Relaxed point defects in SrCN2 (R-3m)

Each is one defect in a periodic cell, named by the atoms that it adds and removes. Nearby atoms may have rearranged, and its site needn't be the most stable one. Unless it was free, the lattice is the bulk crystal's, which may come from another functional.

One N vacancy (C12N23Sr12, charge -3), loosely relaxed in r2SCAN:
47
Lattice="7.9448 -2.2935 5.032 7.9448 2.2935 -5.032 1.9862 10.3206 0" pbc="T T T"
Sr 7.941 2.368 -4.869
N 9.932 8.047 -3.87
N 7.956 4.77 -3.796
N 11.916 11.441 -3.574
N 7.967 11.511 -3.564
C 7.945 4.608 -2.568
C 11.67 4.604 -2.582
C 5.963 8.038 -2.614
C 9.932 7.997 -2.636
C 9.909 1.117 -2.335
C 5.99 1.151 -2.329
N 9.942 7.949 -1.403
N 5.95 8.072 -1.374
N 7.934 4.433 -1.338
N 11.702 4.501 -1.349
N 4.178 4.651 -1.316
N 13.833 8.236 -1.268
N 13.807 0.948 -1.225
N 2.059 0.983 -1.204
N 5.997 1.115 -1.096
N 9.889 1.116 -1.105
Sr 1.816 3.607 -0.577
Sr 14.096 3.565 -0.569
Sr 7.961 6.822 -0.19
Sr 11.898 6.808 -0.119
Sr 15.891 6.898 -0.148
Sr 3.988 6.897 -0.012
Sr 4.009 -0.003 0.166
Sr 11.863 0.034 0.266
Sr 6.043 3.314 0.402
Sr 9.855 3.307 0.39
Sr 7.939 0.08 0.534
N 3.711 2.411 1.22
N 12.206 2.468 1.248
N 13.915 5.711 1.188
N 5.996 5.802 1.305
N 9.899 5.778 1.296
N 7.859 8.844 1.343
N 11.938 8.838 1.368
C 7.932 1.964 2.204
C 12.172 2.415 2.479
C 5.95 5.87 2.538
C 9.959 5.856 2.526
C 7.866 8.933 2.574
C 11.953 8.952 2.596
N 7.928 2.829 3.259
N 10.031 5.93 3.754

One N vacancy (C12N23Sr12, charge +1), loosely relaxed in r2SCAN:
47
Lattice="7.9448 -2.2935 5.032 7.9448 2.2935 -5.032 1.9862 10.3206 0" pbc="T T T"
Sr 7.938 2.295 -5.002
N 9.888 8.002 -3.772
N 7.948 4.638 -3.727
N 7.943 11.482 -3.683
N 11.917 11.479 -3.681
C 5.984 1.166 -2.45
C 7.944 4.582 -2.494
C 11.931 4.587 -2.506
C 5.988 8.006 -2.531
C 9.91 7.998 -2.538
C 9.9 1.166 -2.449
N 13.909 1.156 -1.262
N 7.939 4.526 -1.261
N 3.953 4.594 -1.27
N 11.936 4.58 -1.273
N 5.961 8.014 -1.299
N 9.934 7.995 -1.304
N 13.905 8.03 -1.266
N 6.008 1.17 -1.215
N 9.873 1.172 -1.213
Sr 11.913 0.007 0.013
Sr 2.032 3.414 0.021
Sr 13.867 3.422 0.029
Sr 5.891 3.474 -0.021
Sr 9.99 3.47 -0.015
Sr 3.973 6.894 0.029
Sr 7.94 6.866 0.011
Sr 11.928 6.876 0.029
Sr 15.881 6.956 0.023
Sr 9.924 10.218 -0.022
Sr 5.967 10.305 0.002
N 3.985 2.299 1.294
N 11.905 2.315 1.297
N 5.957 5.709 1.3
N 9.925 5.71 1.302
N 13.957 5.706 1.265
N 7.96 9.159 1.303
N 11.905 9.179 1.309
C 7.943 2.303 2.145
C 5.969 -1.152 2.537
C 9.926 -1.141 2.542
C 11.902 2.308 2.529
C 5.958 5.724 2.533
C 9.924 5.732 2.535
N 7.946 2.294 3.321
N 9.933 -1.137 3.775
N 9.923 5.75 3.768

One N vacancy (C12N23Sr12, charge -1, atomic moments summing to 0.8 μB), relaxed in r2SCAN:
47
Lattice="7.9448 -2.2935 5.032 7.9448 2.2935 -5.032 1.9862 10.3206 0" pbc="T T T"
Sr 7.938 2.297 -4.901
N 7.943 4.712 -3.8
N 9.938 8.015 -3.779
N 7.95 11.445 -3.625
N 11.922 11.44 -3.615
C 7.945 4.617 -2.568
C 11.758 4.622 -2.576
C 5.935 8.018 -2.583
C 9.937 8.052 -2.542
C 5.98 1.125 -2.391
C 9.915 1.127 -2.379
N 7.947 4.512 -1.334
N 4.101 4.626 -1.321
N 11.774 4.578 -1.341
N 5.929 8.055 -1.347
N 9.938 8.086 -1.309
N 13.89 8.103 -1.282
N 13.894 1.016 -1.248
N 5.991 1.132 -1.157
N 9.898 1.14 -1.147
Sr 1.917 3.533 -0.31
Sr 13.976 3.508 -0.337
Sr 7.952 6.864 -0.116
Sr 11.896 6.864 -0.057
Sr 15.898 6.87 -0.054
Sr 3.981 6.891 0.013
Sr 3.973 -0.015 0.077
Sr 11.923 0.002 0.114
Sr 5.959 3.416 0.14
Sr 9.924 3.415 0.169
Sr 7.936 0.093 0.373
N 3.811 2.364 1.224
N 12.091 2.384 1.243
N 13.89 5.691 1.218
N 6 5.759 1.285
N 9.901 5.771 1.301
N 7.87 9.01 1.32
N 11.974 9.026 1.342
C 7.951 1.948 2.314
C 12.075 2.363 2.475
C 5.976 5.787 2.519
C 9.935 5.798 2.535
C 7.905 9.024 2.552
C 11.941 9.045 2.573
N 7.95 2.607 3.413
N 9.929 -1.253 3.806
N 9.971 5.816 3.767

One N vacancy (C12N23Sr12, charge -2, atomic moments summing to 0.4 μB), loosely relaxed in r2SCAN:
47
Lattice="7.9448 -2.2935 5.032 7.9448 2.2935 -5.032 1.9862 10.3206 0" pbc="T T T"
Sr 7.953 2.334 -4.872
N 7.952 4.76 -3.816
N 9.938 8.012 -3.818
N 11.918 11.431 -3.587
N 7.965 11.483 -3.581
C 7.945 4.628 -2.585
C 11.714 4.618 -2.581
C 5.944 8.014 -2.606
C 9.935 8.027 -2.582
C 5.988 1.138 -2.347
C 9.917 1.118 -2.349
N 7.939 4.48 -1.354
N 5.931 8.057 -1.367
N 4.143 4.619 -1.31
N 11.744 4.552 -1.346
N 9.942 8.041 -1.347
N 13.851 8.143 -1.273
N 2.035 0.999 -1.208
N 13.838 0.953 -1.237
N 5.99 1.12 -1.113
N 9.906 1.13 -1.118
Sr 14.079 3.545 -0.498
Sr 1.845 3.57 -0.443
Sr 7.951 6.841 -0.17
Sr 11.894 6.841 -0.071
Sr 15.887 6.889 -0.085
Sr 3.986 6.885 0.007
Sr 3.975 -0.018 0.126
Sr 11.901 -0.005 0.171
Sr 6.016 3.363 0.259
Sr 9.875 3.377 0.268
Sr 7.937 0.092 0.457
N 3.756 2.383 1.219
N 13.894 5.682 1.195
N 12.121 2.397 1.253
N 6.006 5.78 1.296
N 9.893 5.785 1.305
N 7.863 8.927 1.33
N 11.967 8.97 1.36
C 7.912 1.981 2.262
C 12.115 2.367 2.485
C 5.964 5.817 2.53
C 9.946 5.834 2.538
C 7.881 8.964 2.562
C 11.959 9.001 2.592
N 7.966 2.787 3.306
N 10.011 5.878 3.768

One Sr vacancy (C12N24Sr11, charge -2), loosely relaxed in r2SCAN:
47
Lattice="7.9448 -2.2935 5.032 7.9448 2.2935 -5.032 1.9862 10.3206 0" pbc="T T T"
N 9.969 8.056 -3.769
N 7.962 5.039 -3.604
N 7.561 11.228 -3.613
C 5.94 8.02 -2.563
C 11.915 4.601 -2.494
C 9.944 8.035 -2.539
C 7.953 4.786 -2.41
C 7.778 11.36 -2.419
C 12.089 11.376 -2.419
N 13.522 1.353 -1.42
N 11.908 4.61 -1.263
N 5.974 8.026 -1.331
N 9.919 8.015 -1.308
N 13.899 8.012 -1.313
N 5.997 1.162 -1.203
N 9.898 1.163 -1.202
N 4.027 4.598 -1.246
N 7.944 4.554 -1.192
Sr 3.959 0.008 -0.012
Sr 1.987 3.428 -0.004
Sr 5.967 3.418 -0.007
Sr 9.933 3.441 -0.003
Sr 13.908 3.384 0.011
Sr 3.962 6.915 -0.02
Sr 7.958 6.886 0.001
Sr 11.892 6.906 0.004
Sr 15.899 6.892 -0.005
Sr 9.927 10.307 0.004
Sr 13.934 10.312 0.003
N 13.849 5.721 1.239
N 9.93 5.762 1.186
N 7.977 9.158 1.198
N 11.879 9.159 1.199
N 3.976 2.303 1.306
N 7.958 2.302 1.301
N 11.904 2.293 1.324
N 5.967 5.706 1.256
N 4.361 8.965 1.417
C 5.79 -1.056 2.416
C 10.093 -1.042 2.416
C 9.922 5.535 2.405
C 7.933 2.284 2.532
C 5.96 5.715 2.487
C 11.937 2.299 2.557
N 10.306 -0.912 3.611
N 9.914 5.289 3.6
N 7.908 2.263 3.762

One Sr vacancy (C12N24Sr11, charge -1, atomic moments summing to 0.7 μB), loosely relaxed in r2SCAN:
47
Lattice="7.9448 -2.2935 5.032 7.9448 2.2935 -5.032 1.9862 10.3206 0" pbc="T T T"
N 9.967 8.06 -3.759
N 7.953 5.039 -3.593
N 7.559 11.207 -3.597
C 5.935 8.03 -2.559
C 11.911 4.591 -2.493
C 9.941 8.045 -2.529
C 7.949 4.779 -2.401
C 7.782 11.351 -2.407
C 12.095 11.364 -2.418
N 13.515 1.366 -1.426
N 11.906 4.604 -1.262
N 5.964 8.032 -1.326
N 9.916 8.031 -1.298
N 13.908 8.03 -1.313
N 6.002 1.161 -1.193
N 9.911 1.155 -1.2
N 7.944 4.537 -1.186
N 4.026 4.584 -1.249
Sr 3.935 0.01 -0.022
Sr 5.973 3.418 0.03
Sr 9.937 3.427 0.021
Sr 13.91 3.415 0.021
Sr 1.978 3.458 0.001
Sr 3.969 6.908 -0.032
Sr 7.936 6.89 -0.019
Sr 11.908 6.902 -0.034
Sr 15.896 6.86 -0.013
Sr 9.934 10.32 -0.001
Sr 13.937 10.306 0.016
N 13.849 5.734 1.243
N 9.933 5.781 1.183
N 7.966 9.163 1.194
N 11.875 9.158 1.188
N 3.97 2.288 1.307
N 7.961 2.286 1.292
N 11.912 2.285 1.32
N 5.972 5.714 1.255
N 4.364 8.951 1.42
C 5.783 -1.046 2.411
C 10.093 -1.033 2.402
C 9.927 5.54 2.399
C 7.937 2.273 2.524
C 5.967 5.727 2.487
C 11.94 2.288 2.553
N 10.315 -0.89 3.593
N 9.922 5.282 3.591
N 7.911 2.258 3.754

One C vacancy (C11N24Sr12, charge -4), loosely relaxed in r2SCAN:
47
Lattice="7.9448 -2.2935 5.032 7.9448 2.2935 -5.032 1.9862 10.3206 0" pbc="T T T"
N 7.983 11.487 -3.793
N 7.975 4.321 -3.717
N 10.132 8.159 -3.684
C 7.862 11.411 -2.568
C 12.009 11.375 -2.599
C 7.944 4.585 -2.517
C 11.886 4.596 -2.512
C 10.015 8.084 -2.466
C 5.867 8.12 -2.435
N 10.138 1.018 -1.383
N 5.759 1.016 -1.35
N 13.887 1.044 -1.269
N 4.022 4.617 -1.293
N 11.892 4.637 -1.282
N 7.914 4.849 -1.317
N 13.87 8.091 -1.272
N 9.893 8.009 -1.24
N 5.985 8.075 -1.205
Sr 1.87 3.501 -0.106
Sr 14.01 3.5 -0.056
Sr 15.886 6.72 -0.08
Sr 3.996 6.845 -0.088
Sr 11.907 6.88 -0.089
Sr 7.948 6.924 0.027
Sr 3.958 0.034 0.083
Sr 11.936 -0.001 0.087
Sr 7.937 0.159 0.073
Sr 6.075 3.383 0.1
Sr 9.832 3.383 0.06
N 7.963 2.297 0.739
N 3.945 9.126 1.202
N 11.941 2.244 1.278
N 3.922 2.261 1.289
N 5.955 5.845 1.301
N 9.95 5.838 1.265
N 11.952 9.113 1.271
N 7.886 9.173 1.306
N 13.698 5.863 1.381
C 11.947 2.284 2.508
C 5.941 5.819 2.531
C 9.969 5.782 2.493
C 7.908 9.126 2.535
C 11.937 9.089 2.501
N 9.937 -1.258 3.731
N 9.99 5.734 3.722
N 7.931 2.292 4.291
Sr 9.918 7.987 5.008

One C vacancy (C11N24Sr12, charge -3, atomic moments summing to 0.7 μB), loosely relaxed in r2SCAN:
47
Lattice="7.9448 -2.2935 5.032 7.9448 2.2935 -5.032 1.9862 10.3206 0" pbc="T T T"
Sr 7.942 2.288 -4.983
N 7.951 4.515 -3.746
N 10.021 8.094 -3.747
N 7.961 11.454 -3.748
C 7.945 4.588 -2.516
C 11.816 4.583 -2.522
C 5.906 8.075 -2.518
C 9.968 8.069 -2.519
C 7.907 11.426 -2.516
C 11.97 11.419 -2.516
N 13.898 1.016 -1.277
N 5.869 1.079 -1.287
N 10.035 1.09 -1.291
N 4.075 4.622 -1.28
N 11.819 4.614 -1.29
N 7.939 4.661 -1.286
N 9.914 8.041 -1.286
N 5.96 8.062 -1.282
N 13.852 8.112 -1.293
Sr 1.882 3.502 -0.205
Sr 13.998 3.497 -0.201
Sr 15.894 6.754 -0.175
Sr 7.951 6.885 -0.054
Sr 11.901 6.883 -0.079
Sr 3.954 0.004 0.043
Sr 3.989 6.877 -0.045
Sr 11.934 0 0.079
Sr 7.948 0.127 0.174
Sr 6.063 3.378 0.203
Sr 9.836 3.385 0.196
N 7.953 2.281 1.039
N 3.871 2.258 1.278
N 12.017 2.267 1.288
N 13.801 5.79 1.289
N 5.96 5.857 1.279
N 9.938 5.866 1.275
N 3.972 9.138 1.28
N 7.882 9.108 1.296
N 11.967 9.09 1.289
C 12.02 2.298 2.52
C 5.935 5.839 2.509
C 9.967 5.834 2.505
C 7.911 9.075 2.526
C 11.939 9.069 2.52
N 9.996 5.801 3.735
N 9.928 -1.27 3.75
N 7.937 2.305 3.991

One interstitial N atom (C12N25Sr12, charge +1, atomic moments summing to 1.4 μB), loosely relaxed in r2SCAN:
49
Lattice="7.9448 -2.2935 5.032 7.9448 2.2935 -5.032 1.9862 10.3206 0" pbc="T T T"
N 7.959 11.671 -3.78
N 7.976 4.487 -3.725
N 9.948 8.064 -3.697
C 11.894 11.473 -2.651
C 5.966 1.254 -2.552
C 7.932 4.57 -2.497
C 12.113 4.598 -2.518
C 9.936 7.925 -2.473
C 5.997 8.017 -2.41
N 9.934 1.096 -1.419
N 5.956 1.147 -1.323
N 13.863 1.308 -1.287
N 3.783 4.628 -1.321
N 12.186 4.614 -1.288
N 7.89 4.655 -1.267
N 13.948 7.968 -1.262
N 9.922 7.796 -1.247
N 6.012 7.978 -1.179
Sr 10.052 3.5 -0.367
Sr 5.815 3.526 -0.215
Sr 9.94 10.157 -0.245
Sr 13.865 10.332 -0.093
Sr 3.939 6.904 -0.005
Sr 5.99 10.322 -0.023
Sr 11.979 6.853 0.077
Sr 2.041 3.397 0.19
Sr 7.925 6.832 0.18
Sr 15.884 7.029 0.219
Sr 13.821 3.369 0.321
N 8.089 2.238 0.789
N 11.682 2.268 1.248
N 3.925 9.239 1.152
N 11.885 9.213 1.24
N 4.07 2.283 1.286
N 9.981 5.552 1.265
N 5.862 5.662 1.306
N 8.022 9.242 1.281
N 13.923 5.761 1.389
N 7.406 2.632 1.799
C 9.944 -1.065 2.472
C 5.976 -1.024 2.513
C 11.692 2.299 2.479
C 9.915 5.609 2.495
C 5.929 5.663 2.538
C 7.689 2.436 3.024
N 9.986 -1.034 3.706
N 9.848 5.684 3.726
N 7.894 2.298 4.182
Sr 9.932 8.075 4.855

One interstitial N atom (C12N25Sr12, charge +3), loosely relaxed in r2SCAN:
49
Lattice="7.9448 -2.2935 5.032 7.9448 2.2935 -5.032 1.9862 10.3206 0" pbc="T T T"
Sr 9.964 12.475 -4.932
N 8.306 4.573 -3.812
N 7.826 11.423 -3.712
N 10.45 7.324 -3.292
C 8.262 4.686 -2.585
N 11.05 6.4 -2.565
C 5.806 1.195 -2.482
C 11.998 4.515 -2.473
C 5.994 7.909 -2.543
C 11.887 11.433 -2.502
C 9.783 8.093 -2.444
N 12.269 3.66 -1.723
N 9.154 8.731 -1.691
N 8.212 4.797 -1.357
N 9.801 1.209 -1.276
N 3.956 4.619 -1.345
N 6.007 7.865 -1.314
N 13.679 7.973 -1.326
N 5.784 1.288 -1.247
Sr 1.933 3.294 -0.547
Sr 6.112 3.632 -0.322
Sr 4.008 6.873 -0.101
Sr 15.704 6.965 -0.131
Sr 5.984 10.104 -0.096
Sr 13.867 10.368 -0.119
Sr 7.823 0.253 0.119
Sr 9.931 3.426 0.064
Sr 14.11 3.279 0.15
Sr 7.921 6.883 0.199
Sr 11.985 6.946 0.282
N 11.953 2.297 1.222
N 5.908 5.688 1.249
N 11.818 9.281 1.235
N 7.833 2.537 1.277
N 9.999 5.743 1.306
N 13.924 5.66 1.254
N 4.044 9.042 1.304
N 7.955 9.207 1.331
N 3.656 3.171 1.724
C 11.927 2.314 2.451
C 7.846 2.445 2.505
C 5.827 5.684 2.475
C 9.944 5.676 2.541
C 11.882 9.087 2.454
C 8.029 9.143 2.565
N 9.961 -1.412 3.672
N 7.872 2.34 3.735
N 6.109 -1.246 3.791
N 9.883 5.61 3.77

One interstitial N atom (C12N25Sr12, charge -1), loosely relaxed in r2SCAN:
49
Lattice="7.9448 -2.2935 5.032 7.9448 2.2935 -5.032 1.9862 10.3206 0" pbc="T T T"
N 9.811 8.227 -3.803
N 7.942 11.49 -3.769
N 7.902 4.555 -3.725
C 5.935 8.055 -2.605
C 9.861 8.182 -2.577
C 5.969 1.175 -2.534
C 7.904 4.551 -2.491
C 11.909 11.45 -2.545
C 11.916 4.814 -2.447
N 5.929 8.019 -1.371
N 9.91 1.128 -1.312
N 5.978 1.179 -1.302
N 3.967 4.549 -1.259
N 7.912 4.556 -1.259
N 9.912 8.13 -1.345
N 13.912 8.121 -1.35
N 11.916 4.437 -1.225
Sr 11.917 6.849 -0.227
Sr 7.963 6.919 -0.114
Sr 15.861 6.935 -0.098
Sr 5.956 10.308 -0.064
Sr 7.934 0.021 0.015
Sr 11.908 0.009 -0.007
Sr 13.873 3.438 -0.026
Sr 9.965 3.452 -0.027
Sr 3.975 6.866 -0.012
Sr 2.031 3.44 0.166
Sr 5.903 3.452 0.171
N 9.944 5.797 1.212
N 13.888 5.793 1.196
N 6.074 5.932 1.225
N 11.914 9.144 1.247
N 7.942 9.165 1.247
N 3.973 2.059 1.291
N 7.99 2.292 1.321
N 11.913 2.274 1.308
N 3.973 9.155 1.254
N 3.969 3.65 1.818
C 9.951 5.782 2.443
C 11.913 2.262 2.541
C 6.021 5.883 2.451
C 7.945 9.152 2.48
C 11.905 9.174 2.481
C 7.984 2.279 2.555
N 5.967 -1.182 3.713
N 9.912 -1.118 3.715
N 9.956 5.76 3.678
N 7.973 2.274 3.787
Sr 7.956 -2.285 5.015

One interstitial N atom (C12N25Sr12, charge -3), loosely relaxed in r2SCAN:
49
Lattice="7.9448 -2.2935 5.032 7.9448 2.2935 -5.032 1.9862 10.3206 0" pbc="T T T"
N 7.894 4.439 -3.657
N 9.425 8.323 -3.727
N 7.903 11.543 -3.748
C 5.882 7.955 -2.725
C 5.907 1.189 -2.511
C 11.91 4.039 -2.471
C 9.656 8.325 -2.525
C 11.864 11.439 -2.511
C 7.904 4.452 -2.421
N 5.933 7.787 -1.5
N 5.886 1.149 -1.282
N 9.861 1.217 -1.281
N 3.915 4.438 -1.257
N 9.816 8.359 -1.302
N 13.963 8.352 -1.328
N 11.924 4.187 -1.244
N 7.924 4.484 -1.192
Sr 11.894 6.829 -0.85
Sr 8.063 6.897 -0.222
Sr 15.774 6.99 -0.192
Sr 5.896 10.052 -0.232
Sr 11.886 0.114 0.045
Sr 7.879 0.12 0.085
Sr 13.947 3.417 0.087
Sr 9.906 3.456 0.124
Sr 3.936 6.506 0.381
Sr 2.18 3.461 0.473
Sr 5.698 3.478 0.465
N 10.036 5.823 1.133
N 13.79 5.819 1.084
N 11.935 2.335 1.326
N 6.406 5.999 1.279
N 3.931 9.037 1.294
N 7.931 9.105 1.256
N 11.896 9.442 1.329
N 3.953 1.563 1.352
N 7.941 2.329 1.427
N 3.942 4.49 1.81
C 9.974 5.791 2.365
C 9.909 -1.047 2.547
C 6.177 6.011 2.48
C 7.949 9.145 2.485
C 11.898 2.236 2.556
C 7.973 2.274 2.661
N 9.901 5.745 3.599
N 5.994 -1.133 3.719
N 9.912 -1.213 3.771
N 7.996 2.24 3.888
Sr 9.949 7.947 4.991

One interstitial N atom (C12N25Sr12, charge +2, atomic moments summing to 0.7 μB), loosely relaxed in r2SCAN:
49
Lattice="7.9448 -2.2935 5.032 7.9448 2.2935 -5.032 1.9862 10.3206 0" pbc="T T T"
Sr 9.949 12.493 -4.987
N 8.165 4.537 -3.784
N 7.886 11.444 -3.676
N 10.5 7.415 -3.364
C 8.116 4.612 -2.554
N 11.253 6.53 -2.577
C 5.933 7.939 -2.575
C 11.953 4.519 -2.5
C 9.788 8.087 -2.511
C 11.877 11.412 -2.509
C 5.845 1.207 -2.446
N 12.121 3.701 -1.663
N 9.151 8.654 -1.692
N 9.817 1.131 -1.28
N 3.961 4.598 -1.316
N 8.062 4.686 -1.324
N 5.934 7.905 -1.345
N 13.873 8.034 -1.293
N 5.796 1.287 -1.213
Sr 1.95 3.309 -0.355
Sr 11.889 0.03 -0.055
Sr 6.02 3.59 -0.128
Sr 4.003 6.852 -0.058
Sr 5.953 10.121 -0.104
Sr 9.918 3.397 0.013
Sr 15.79 6.964 -0.04
Sr 7.834 0.183 0.075
Sr 14.047 3.285 0.109
Sr 7.941 6.896 0.067
Sr 11.988 6.945 0.087
N 13.883 5.679 1.222
N 10.015 5.754 1.245
N 11.823 9.187 1.215
N 11.923 2.303 1.252
N 7.885 2.454 1.315
N 5.982 5.79 1.277
N 4.006 9.078 1.29
N 7.923 9.193 1.31
N 3.772 3.169 1.672
C 11.883 9.084 2.445
C 11.916 2.305 2.482
C 7.894 2.405 2.546
C 9.962 5.682 2.481
C 5.959 5.766 2.506
C 7.984 9.136 2.544
N 9.956 -1.328 3.674
N 9.906 5.612 3.711
N 6.058 -1.24 3.771
N 7.906 2.345 3.779

One interstitial N atom (C12N25Sr12, charge -2, atomic moments summing to 0.6 μB), loosely relaxed in r2SCAN:
49
Lattice="7.9448 -2.2935 5.032 7.9448 2.2935 -5.032 1.9862 10.3206 0" pbc="T T T"
N 7.912 4.464 -3.651
N 9.598 8.338 -3.749
N 7.92 11.529 -3.739
N 11.861 6.639 -3.159
C 5.858 7.969 -2.685
C 5.932 1.202 -2.502
C 11.907 4.127 -2.466
C 9.718 8.313 -2.531
C 11.878 11.435 -2.526
C 7.893 4.476 -2.416
N 5.874 7.837 -1.455
N 5.918 1.19 -1.271
N 9.867 1.183 -1.294
N 3.927 4.474 -1.265
N 9.823 8.296 -1.303
N 13.968 8.268 -1.329
N 11.916 4.206 -1.234
N 7.884 4.505 -1.185
Sr 11.887 6.797 -0.649
Sr 8.025 6.914 -0.167
Sr 5.913 10.141 -0.193
Sr 15.808 6.979 -0.137
Sr 11.884 0.072 0.034
Sr 7.896 0.079 0.08
Sr 9.901 3.435 0.093
Sr 13.928 3.384 0.079
Sr 3.937 6.64 0.179
Sr 2.12 3.464 0.375
Sr 5.75 3.493 0.374
N 13.801 5.796 1.12
N 10.008 5.807 1.164
N 3.956 1.732 1.344
N 11.912 2.3 1.311
N 6.249 6.029 1.257
N 3.954 9.064 1.276
N 7.915 9.134 1.259
N 11.895 9.288 1.28
N 7.932 2.318 1.425
C 9.996 5.762 2.397
C 9.906 -1.1 2.511
C 11.892 2.236 2.543
C 6.129 5.996 2.475
C 7.938 9.147 2.49
C 7.966 2.276 2.659
N 9.973 5.705 3.633
N 5.986 -1.16 3.725
N 9.905 -1.165 3.746
N 7.991 2.25 3.888
Sr 9.955 7.97 4.998

One interstitial Sr atom (C12N24Sr13, charge +2), loosely relaxed in r2SCAN:
49
Lattice="7.9448 -2.2935 5.032 7.9448 2.2935 -5.032 1.9862 10.3206 0" pbc="T T T"
N 9.942 7.982 -3.792
N 7.969 11.441 -3.821
N 8.081 4.561 -3.738
C 9.927 8.216 -2.579
C 7.924 11.481 -2.588
C 11.931 11.487 -2.57
C 7.857 4.476 -2.528
C 12.067 4.497 -2.521
C 6.095 7.996 -2.459
Sr 9.96 5.772 -2.088
N 5.894 1.198 -1.356
N 9.956 1.225 -1.337
N 7.87 4.541 -1.291
N 12.054 4.544 -1.284
N 4.015 4.608 -1.313
N 13.864 7.98 -1.257
N 9.916 8.165 -1.342
N 6.04 7.978 -1.23
Sr 1.985 3.392 -0.428
Sr 7.921 0.09 -0.082
Sr 3.962 6.901 -0.091
Sr 15.935 6.899 -0.084
Sr 13.958 10.347 -0.109
Sr 5.923 3.428 -0.005
Sr 5.955 10.315 -0.049
Sr 13.987 3.44 0.056
Sr 9.962 3.237 0.201
Sr 7.775 6.982 0.324
Sr 12.128 6.998 0.316
N 9.966 5.735 0.985
N 3.978 9.133 1.23
N 11.936 9.362 1.229
N 12.029 2.238 1.26
N 3.892 2.306 1.302
N 7.874 2.305 1.268
N 5.818 5.701 1.314
N 14.077 5.725 1.34
N 7.956 9.314 1.295
C 9.955 5.722 2.232
C 9.942 -1.102 2.452
C 6.016 -1.042 2.528
C 7.882 2.306 2.498
C 12.003 2.274 2.489
C 5.859 5.689 2.545
N 9.942 5.713 3.46
N 9.936 -1.245 3.677
N 7.909 2.309 3.729
N 6.057 -1.096 3.756
Sr 9.965 7.962 4.974

One interstitial Sr atom (C12N24Sr13, charge +1, atomic moments summing to 0.3 μB), relaxed in r2SCAN:
49
Lattice="7.9448 -2.2935 5.032 7.9448 2.2935 -5.032 1.9862 10.3206 0" pbc="T T T"
Sr 9.926 12.573 -5.018
N 7.719 4.44 -3.639
N 9.948 8.517 -3.497
Sr 9.988 5.793 -3.072
C 5.891 1.223 -2.589
C 9.956 1.228 -2.551
C 7.786 4.509 -2.414
C 12.163 4.494 -2.389
C 6.058 7.949 -2.383
C 9.951 8.266 -2.295
N 5.938 1.21 -1.355
N 4.295 4.783 -1.38
N 9.914 1.223 -1.318
N 8.038 4.681 -1.215
N 11.863 4.682 -1.202
N 6.088 7.962 -1.154
N 13.821 7.955 -1.192
N 9.96 7.81 -1.142
Sr 9.911 10.331 -0.174
Sr 13.927 10.339 -0.209
Sr 5.993 3.442 -0.006
Sr 9.947 3.439 0.011
Sr 13.903 3.44 0.043
Sr 6.022 10.313 -0.028
Sr 4.01 6.921 0.059
Sr 15.856 6.9 0.091
Sr 7.94 6.855 0.269
Sr 11.971 6.864 0.256
N 11.848 2.208 1.243
N 15.779 9.258 1.214
N 11.922 9.37 1.223
N 8.034 2.216 1.25
N 8.046 9.242 1.256
N 4.042 9.258 1.253
N 4.325 2.12 1.423
N 5.895 5.642 1.376
N 9.966 5.638 1.375
N 13.969 5.651 1.415
C 7.734 2.4 2.437
C 12.137 2.4 2.431
C 11.924 8.994 2.403
C 6.057 -1.068 2.488
C 5.882 5.643 2.61
C 9.936 5.644 2.609
Sr 9.937 1.167 3.169
N 9.941 -1.502 3.62
N 6.046 -1.073 3.721
N 7.623 2.483 3.657
N 9.905 5.653 3.838

One interstitial C atom (C13N24Sr12, charge +4), loosely relaxed in r2SCAN:
49
Lattice="7.9448 -2.2935 5.032 7.9448 2.2935 -5.032 1.9862 10.3206 0" pbc="T T T"
N 10.684 7.582 -3.913
N 7.888 4.656 -3.802
N 7.872 11.353 -3.772
N 11.927 11.614 -3.661
C 11.932 5.113 -2.694
C 10.398 7.741 -2.67
C 8.053 4.68 -2.58
C 6.041 8.058 -2.524
C 7.919 11.326 -2.543
C 9.959 1.239 -2.428
C 3.822 4.534 -1.844
N 11.929 4.7 -1.575
N 10.054 7.948 -1.547
N 8.196 4.69 -1.356
N 13.782 7.976 -1.395
N 5.992 0.997 -1.309
N 6.113 8.137 -1.295
N 9.971 1.19 -1.195
N 13.791 1.184 -1.224
N 4.244 4.784 -0.673
Sr 1.672 3.218 -0.357
Sr 6.351 3.298 -0.397
Sr 4.009 7.363 -0.183
Sr 8.013 6.931 -0.053
Sr 15.819 6.856 -0.058
Sr 15.775 -0.001 0.044
Sr 13.874 3.458 -0.037
Sr 9.981 10.277 0.025
Sr 4.05 0.028 0.075
Sr 11.869 -0.024 0.083
Sr 9.964 3.43 0.059
Sr 11.921 6.857 0.202
C 4.022 4.618 0.76
N 3.998 3.16 1.096
N 7.951 2.304 1.225
N 5.218 5.312 1.28
N 9.902 5.72 1.27
N 13.907 5.681 1.279
N 7.988 9.128 1.342
N 11.902 9.107 1.294
N 11.554 2.105 2.014
C 7.854 2.32 2.45
C 5.472 5.461 2.52
C 9.849 5.736 2.503
C 11.917 9.02 2.523
C 5.925 -1.154 2.574
N 7.773 2.324 3.682
N 9.8 5.745 3.734
N 9.942 -1.376 3.755
